Relaxed structures: bilayer NbFeTe3

The layers stand free in vacuum.

One layer alone (2 Fe, 2 Nb and 6 Te atoms), relaxed in r2SCAN+rVV10:
10
Lattice="3.4842 0 0 0 10.4168 0 0 0 25.92" pbc="T T F"
Te 2.613 0.401 14.283
Te 2.613 4.086 14.764
Te 0.871 7.502 14.959
Nb 0.871 10.119 16.314
Fe 2.613 1.938 16.354
Fe 0.871 3.873 16.692
Nb 2.613 6.109 16.732
Te 2.613 8.726 18.087
Te 0.871 1.726 18.282
Te 0.871 5.41 18.763
